Relaxed structures from a DFT study of the aqueous cleavage of the Ge-Ge bond of GeH(GeH3)(SiH3)-GeH3 (a cluster model of SiGe) by F⁻; 3 further explicit waters

They can include metastable forms and fragments. Learned potentials proposed many of the starting structures.

The reactants' complex (1 F, 3 Ge, 16 H, 3 O and 1 Si atoms, charge -1, singlet), relaxed in B3LYP-D4 in a continuum of water:
24
pbc="F F F"
Si -3.518 0.473 -0.669
Ge -1.174 0.211 -0.284
Ge -0.192 2.338 0.395
Ge -0.076 -0.593 -2.307
F 2.536 -1.338 1.57
O 1.088 -3.094 0.328
O 3.512 0.302 -0.179
O 0.949 -0.034 3.152
H -4.143 -0.817 -1.067
H -3.741 1.455 -1.762
H -4.21 0.969 0.551
H -0.978 -0.824 0.849
H 1.343 2.241 0.479
H -0.731 2.789 1.769
H -0.551 3.425 -0.641
H -0.437 0.332 -3.491
H 1.457 -0.594 -2.146
H -0.533 -2.024 -2.66
H 0.23 -2.661 0.203
H 1.64 -2.413 0.806
H 3.129 -0.33 0.494
H 2.738 0.704 -0.599
H 0.109 0.019 2.671
H 1.554 -0.537 2.537

The products' complex (1 F, 3 Ge, 16 H, 3 O and 1 Si atoms, charge -1, singlet), relaxed in B3LYP-D4 in a continuum of water:
24
pbc="F F F"
Si 0.323 0.359 1.935
Ge 0.967 -1.002 0.085
Ge -0.72 -1.691 -1.528
Ge -1.295 2.426 -1.461
F -0.08 -2.538 1.42
O -2.612 -2.615 1.831
O 2.007 0.226 -0.988
O 3.858 1.449 0.536
H 0.676 1.79 1.717
H -1.142 0.284 2.164
H 1.012 -0.088 3.176
H 2.158 -1.955 0.292
H -0.618 -0.871 -2.836
H -0.561 -3.185 -1.895
H -2.144 -1.497 -0.966
H -1.559 3.772 -0.763
H -1.475 1.278 -0.456
H -2.28 2.244 -2.629
H -3.005 -2.235 1.032
H -1.624 -2.572 1.662
H 0.145 2.41 -2.004
H 1.439 0.912 -1.373
H 3.368 2.081 1.083
H 3.162 1.018 -0.034

An intermediate (1 F, 3 Ge, 16 H, 3 O and 1 Si atoms, charge -1, singlet), relaxed in B3LYP-D4 in a continuum of water:
24
pbc="F F F"
Si -0.014 3.18 1.247
Ge -0.099 1.254 -0.171
Ge -2.052 -0.205 -0.093
Ge 0.817 -0.847 2.652
F -0.359 2.055 -1.868
O 0.087 0.035 -3.727
O 0.234 -2.288 -2.183
O 2.068 -2.387 -0.133
H -1.07 3.065 2.282
H 1.313 3.268 1.907
H -0.243 4.422 0.46
H 1.248 0.584 -0.487
H -3.056 0.348 0.937
H -2.721 -0.245 -1.481
H -1.648 -1.632 0.318
H -0.581 -1.03 3.412
H 0.263 0.442 1.816
H 1.452 0.088 3.79
H 0.142 -0.752 -3.139
H -0.081 0.784 -3.122
H 0.864 -2.309 -1.421
H -0.628 -2.498 -1.794
H 1.739 -2.03 0.732
H 2.326 -3.301 0.066

A reactant or product on its own (3 Ge, 10 H and 1 Si atoms, singlet), relaxed in B3LYP-D4 in a continuum of water:
14
pbc="F F F"
Si -0.802 1.005 1.896
Ge -0.627 -0.116 -0.207
Ge 0.534 1.29 -1.828
Ge 0.56 -2.231 0.048
H -1.515 0.162 2.893
H -1.54 2.289 1.757
H 0.556 1.301 2.423
H -2.052 -0.408 -0.736
H 0.637 0.581 -3.195
H 1.963 1.597 -1.334
H -0.204 2.631 -2.033
H -0.168 -3.163 1.04
H 0.675 -2.961 -1.307
H 1.985 -1.978 0.582

A reactant or product on its own (1 F, 2 Ge, 7 H and 1 Si atoms, singlet), relaxed in B3LYP-D4 in a continuum of water:
11
pbc="F F F"
F -1.205 1.233 1.548
Ge -0.822 -0.016 0.269
Si 0.809 -1.415 1.336
Ge -0.118 1.298 -1.666
H -2.192 -0.704 0.078
H 1.182 -2.51 0.405
H 2.011 -0.604 1.655
H 0.249 -1.989 2.585
H -1.211 2.327 -2.012
H 0.102 0.353 -2.861
H 1.195 2.029 -1.337
